Relaxed crystal structures

Ti2Co12P7 (P-6), relaxed in r2SCAN:
{"group": "P-6", "cell": {"a": 8.781, "c": 3.477}, "sites": [["Ti", "1a", 0, 0, 0], ["Ti", "1d", "1/3", "2/3", 0.5], ["Co", "3j", 0.1038, 0.3978, 0], ["Co", "3j", 0.3902, 0.2145, 0], ["Co", "3k", 0.0526, 0.772, 0.5], ["Co", "3k", 0.5338, 0.1016, 0.5], ["P", "1e", "2/3", "1/3", 0], ["P", "3j", 0.0825, 0.6285, 0], ["P", "3k", 0.2537, 0.0428, 0.5]]}

Lu6Co2In (Immm), relaxed in r2SCAN:
{"group": "Immm", "cell": {"a": 9.231, "b": 9.323, "c": 9.696}, "sites": [["Lu", "8l", 0, 0.284, 0.2315], ["Lu", "8m", 0.202, 0, 0.1846], ["Lu", "8n", 0.2884, 0.3114, 0], ["Co", "4g", 0, 0.1194, 0], ["Co", "4i", 0, 0, 0.3882], ["In", "2b", 0, 0.5, 0.5], ["In", "2d", 0.5, 0, 0.5]]}

U2TcN2 (I4/mmm), relaxed in r2SCAN:
{"group": "I4/mmm", "cell": {"a": 3.42, "c": 12.643}, "sites": [["U", "4e", 0, 0, 0.3548], ["Tc", "2a", 0, 0, 0], ["N", "4e", 0, 0, 0.1698]]}

Co2Sn3Se3 (R-3), relaxed in r2SCAN:
{"group": "R-3", "cell": {"a": 12.355, "c": 15.078}, "sites": [["Co", "6c", 0, 0, 0.243], ["Co", "18f", 0.0005, 0.4973, 0.7583], ["Sn", "18f", 0.0044, 0.838, 0.3396], ["Sn", "18f", 0.057, 0.2705, 0.9429], ["Se", "18f", 0.0116, 0.8372, 0.834], ["Se", "18f", 0.0553, 0.4496, 0.1043]]}

MgFeIr (P4/nmm), relaxed in r2SCAN:
{"group": "P4/nmm", "origin": 2, "cell": {"a": 2.992, "c": 10.115}, "sites": [["Mg", "2c", 0.25, 0.25, 0.1211], ["Ir", "2c", 0.25, 0.25, 0.7138], ["Fe", "2c", 0.25, 0.25, 0.4275]]}
